Relaxed structures: Fm-3m PbTe(100) on P21/c La2SiO5(010)

6 cells of PbTe(100) on 2 of La2SiO5(010), with [01-1] along [100]; the film is strained by +0.9% and −3.8% in the plane and +0.3% along its normal. The learned potential PET-MAD placed the film on the substrate, for up to three pairs of terminations. DFT then relaxed up to 6 Å on each side of the interface, with the rest of the substrate held and the rest of the film rigid, and the same atoms of each slab alone.

The interface (40 La, 100 O, 42 Pb, 20 Si and 42 Te atoms), relaxed in r2SCAN+rVV10:
244
Lattice="-2.962 8.7938 0 -14.0234 0 0 0 0 53.76" pbc="T T F"
O -14.304 3.738 6.722
O -7.292 3.738 6.722
O -14.206 1.078 7.509
O -7.194 1.078 7.509
O -12.997 7.808 7.519
O -5.986 7.808 7.519
La -15.125 8.633 7.566
La -8.114 8.633 7.566
La -13.105 5.48 7.769
La -6.093 5.48 7.769
Si -14.403 2.646 7.876
Si -7.391 2.646 7.876
O -15.271 6.298 7.954
O -8.259 6.298 7.954
O -10.758 5.423 8.306
O -3.746 5.423 8.306
O -8.732 2.623 8.875
O -1.72 2.623 8.875
O -13.217 3.132 8.934
O -6.206 3.132 8.934
Si -9.469 6.111 9.024
Si -2.457 6.111 9.024
La -8.865 0.142 9.201
La -1.853 0.142 9.201
O -11.228 0.94 9.323
O -4.216 0.94 9.323
O -9.674 7.703 9.436
O -2.663 7.703 9.436
La -10.927 3.392 9.715
La -3.915 3.392 9.715
O -9.116 5.214 10.324
O -2.104 5.214 10.324
O -12.694 5.254 10.36
O -5.683 5.254 10.36
La -14.498 3.397 11.082
La -7.487 3.397 11.082
O -7.677 0.999 11.243
O -0.666 0.999 11.243
O -13.076 7.767 11.219
O -6.064 7.767 11.219
La -12.448 0.075 11.266
La -5.437 0.075 11.266
Si -12.902 6.204 11.64
Si -5.89 6.204 11.64
O -12.306 2.571 11.694
O -5.294 2.571 11.694
O -9.832 3.191 11.958
O -2.82 3.191 11.958
O -14.154 5.59 12.498
O -7.142 5.59 12.498
O -11.675 6.218 12.748
O -4.664 6.218 12.748
Si -11.109 2.626 12.802
Si -4.097 2.626 12.802
O -10.912 1.05 13.211
O -3.9 1.05 13.211
O -16.326 7.8 13.166
O -9.314 7.8 13.166
La -11.579 8.693 13.152
La -4.567 8.693 13.152
La -9.478 5.372 13.372
La -2.466 5.372 13.372
O -14.853 3.582 14.112
O -11.347 3.582 14.073
O -7.841 3.582 14.112
O -4.335 3.582 14.073
La -12.984 5.372 14.814
La -5.972 5.372 14.814
O -7.406 1.05 14.975
O -0.394 1.05 14.975
O -12.82 7.8 15.02
O -5.808 7.8 15.02
La -15.085 8.693 15.033
La -8.073 8.693 15.033
Si -14.614 2.626 15.383
Si -7.603 2.626 15.383
O -15.181 6.218 15.438
O -8.17 6.218 15.438
O -10.648 5.59 15.687
O -3.637 5.59 15.687
O -13.349 3.204 16.249
O -6.337 3.204 16.249
O -8.816 2.575 16.499
O -1.804 2.575 16.499
Si -9.383 6.167 16.553
Si -2.371 6.167 16.553
La -8.912 0.101 16.903
La -1.9 0.101 16.903
O -11.177 0.994 16.917
O -4.165 0.994 16.917
O -16.591 7.744 16.962
O -9.579 7.744 16.962
La -11.013 3.422 17.123
La -4.002 3.422 17.123
O -9.144 5.212 17.824
O -2.132 5.212 17.824
O -12.65 5.212 17.863
O -5.638 5.212 17.863
La -14.519 3.422 18.564
La -7.508 3.422 18.564
O -13.085 7.744 18.725
O -6.074 7.744 18.725
La -12.418 0.101 18.784
La -5.406 0.101 18.784
O -7.671 0.994 18.771
O -0.659 0.994 18.771
Si -12.888 6.167 19.134
Si -5.877 6.167 19.134
O -12.322 2.575 19.188
O -5.31 2.575 19.188
O -9.843 3.204 19.438
O -2.831 3.204 19.438
O -14.162 5.588 19.984
O -7.167 5.623 19.968
O -4.674 6.218 20.241
Si -11.1 2.6 20.306
Si -4.085 2.587 20.295
O -11.699 6.226 20.261
O -10.922 1.034 20.738
O -3.89 1.019 20.707
O -16.323 7.806 20.707
O -9.342 7.785 20.651
La -11.565 8.722 20.67
La -4.534 8.717 20.712
La -9.513 5.377 20.826
La -2.478 5.382 20.844
O -7.798 3.543 21.454
O -4.301 3.523 21.585
O -11.307 3.564 21.579
O -14.884 3.64 21.702
La -6.054 5.395 22.172
La -13.052 5.382 22.25
O -14.355 1.142 22.535
O -7.254 1.083 22.452
O -12.765 7.823 22.632
O -5.763 7.831 22.64
La -8.088 8.644 22.643
La -15.131 8.673 22.723
Si -7.529 2.676 22.792
O -8.263 6.17 22.897
Si -14.545 2.718 22.995
O -3.75 5.637 22.955
O -15.257 6.187 23.118
O -10.78 5.572 23.189
O -6.32 3.413 23.601
O -13.217 3.373 23.697
O -8.826 2.487 23.754
Si -9.486 6.155 24.013
Si -2.628 6.213 24.002
O -1.73 2.586 24.086
La -3.993 3.316 24.186
O -4.064 1.076 24.291
La -10.893 3.255 24.322
La -8.832 0.164 24.368
La -1.912 0.225 24.448
O -11.009 0.971 24.392
O -9.681 7.712 24.414
O -2.839 7.769 24.372
O -9.241 5.057 25.167
O -2.848 5.24 25.273
Pb -8.238 5.144 27.226
Pb -3.592 6.22 27.311
Te -9.297 2.104 27.442
Te -5.26 3.6 27.441
Te -6.521 7.943 27.382
Pb -6.323 0.495 27.477
Te -13.638 0.737 27.479
Te -11.002 6.627 27.544
Pb -2.359 2.31 27.714
Te -14.835 5.06 27.674
Pb -13.823 8.128 27.678
Pb -12.199 3.477 27.784
Te -6.459 0.667 30.592
Pb -6.587 7.908 30.598
Pb -13.613 0.652 30.656
Pb -9.261 2.152 30.66
Te -2.385 2.16 30.723
Pb -5.237 3.682 30.663
Pb -14.982 5.085 30.738
Te -8.04 5.093 30.731
Te -3.783 6.516 30.725
Pb -10.848 6.585 30.658
Te -13.692 8.058 30.726
Te -12.141 3.578 30.769
Te -13.532 0.684 33.977
Pb -6.521 0.684 33.977
Te -9.352 2.15 33.977
Pb -2.34 2.15 33.977
Pb -12.182 3.615 33.977
Te -5.171 3.615 33.977
Te -15.013 5.081 33.977
Pb -8.002 5.081 33.977
Te -10.833 6.547 33.977
Pb -3.821 6.547 33.977
Pb -13.663 8.012 33.977
Te -6.652 8.012 33.977
Pb -13.532 0.684 37.241
Te -6.521 0.684 37.241
Pb -9.352 2.15 37.241
Te -2.34 2.15 37.241
Te -12.182 3.615 37.241
Pb -5.171 3.615 37.241
Pb -15.013 5.081 37.241
Te -8.002 5.081 37.241
Pb -10.833 6.547 37.241
Te -3.821 6.547 37.241
Te -13.663 8.012 37.241
Pb -6.652 8.012 37.241
Te -13.532 0.684 40.504
Pb -6.521 0.684 40.504
Te -9.352 2.15 40.504
Pb -2.34 2.15 40.504
Pb -12.182 3.615 40.504
Te -5.171 3.615 40.504
Te -15.013 5.081 40.504
Pb -8.002 5.081 40.504
Te -10.833 6.547 40.504
Pb -3.821 6.547 40.504
Pb -13.663 8.012 40.504
Te -6.652 8.012 40.504
Te -6.52 0.68 43.785
Te -2.34 2.146 43.785
Te -12.182 3.611 43.785
Te -8.002 5.077 43.785
Te -3.821 6.542 43.785
Te -13.663 8.008 43.785
Pb -13.53 0.681 43.893
Pb -9.349 2.146 43.893
Pb -5.168 3.612 43.893
Pb -15.011 5.078 43.893
Pb -10.83 6.543 43.893
Pb -6.649 8.009 43.893
Pb -6.518 0.686 46.865
Pb -2.338 2.152 46.865
Pb -12.18 3.618 46.865
Pb -7.999 5.083 46.865
Pb -3.819 6.549 46.865
Pb -13.661 8.014 46.865
Te -13.533 0.683 47.029
Te -9.352 2.149 47.029
Te -5.171 3.615 47.029
Te -15.014 5.08 47.029
Te -10.833 6.546 47.029
Te -6.652 8.011 47.029

The strained slab of Fm-3m PbTe(100) alone (42 Pb and 42 Te atoms), relaxed in r2SCAN+rVV10:
84
Lattice="-2.962 8.7938 0 -14.0234 0 0 0 0 33.6" pbc="T T F"
Te -13.54 0.683 7.016
Te -9.36 2.148 7.014
Te -5.183 3.613 7.012
Te -15.02 5.076 7.017
Te -10.842 6.547 7.016
Te -6.662 8.009 7.015
Pb -6.533 0.69 7.177
Pb -2.346 2.162 7.179
Pb -12.192 3.623 7.181
Pb -8.009 5.094 7.181
Pb -3.83 6.55 7.18
Pb -13.667 8.024 7.18
Pb -13.54 0.681 10.156
Pb -9.362 2.15 10.154
Pb -5.181 3.613 10.154
Pb -15.021 5.079 10.157
Pb -10.841 6.544 10.155
Pb -6.66 8.012 10.155
Te -6.532 0.682 10.257
Te -2.35 2.147 10.258
Te -12.192 3.613 10.26
Te -8.014 5.079 10.258
Te -3.831 6.544 10.259
Te -13.672 8.011 10.259
Te -13.543 0.687 13.537
Pb -6.531 0.687 13.537
Te -9.362 2.153 13.537
Pb -2.35 2.153 13.537
Pb -12.193 3.618 13.537
Te -5.181 3.618 13.537
Te -15.024 5.084 13.537
Pb -8.012 5.084 13.537
Te -10.843 6.55 13.537
Pb -3.831 6.55 13.537
Pb -13.674 8.015 13.537
Te -6.662 8.015 13.537
Pb -13.543 0.687 16.8
Te -6.531 0.687 16.8
Pb -9.362 2.153 16.8
Te -2.35 2.153 16.8
Te -12.193 3.618 16.8
Pb -5.181 3.618 16.8
Pb -15.024 5.084 16.8
Te -8.012 5.084 16.8
Pb -10.843 6.55 16.8
Te -3.831 6.55 16.8
Te -13.674 8.015 16.8
Pb -6.662 8.015 16.8
Te -13.543 0.687 20.064
Pb -6.531 0.687 20.064
Te -9.362 2.153 20.064
Pb -2.35 2.153 20.064
Pb -12.193 3.618 20.064
Te -5.181 3.618 20.064
Te -15.024 5.084 20.064
Pb -8.012 5.084 20.064
Te -10.843 6.55 20.064
Pb -3.831 6.55 20.064
Pb -13.674 8.015 20.064
Te -6.662 8.015 20.064
Te -6.531 0.683 23.344
Te -2.35 2.148 23.344
Te -12.193 3.614 23.344
Te -8.012 5.08 23.344
Te -3.831 6.545 23.344
Te -13.674 8.011 23.344
Pb -13.54 0.683 23.452
Pb -9.359 2.149 23.452
Pb -5.179 3.615 23.452
Pb -15.021 5.08 23.452
Pb -10.84 6.546 23.452
Pb -6.66 8.012 23.452
Pb -6.529 0.689 26.424
Pb -2.348 2.155 26.424
Pb -12.19 3.62 26.424
Pb -8.01 5.086 26.424
Pb -3.829 6.552 26.424
Pb -13.671 8.017 26.424
Te -13.543 0.686 26.588
Te -9.362 2.152 26.588
Te -5.181 3.617 26.588
Te -15.024 5.083 26.588
Te -10.843 6.549 26.588
Te -6.662 8.014 26.588
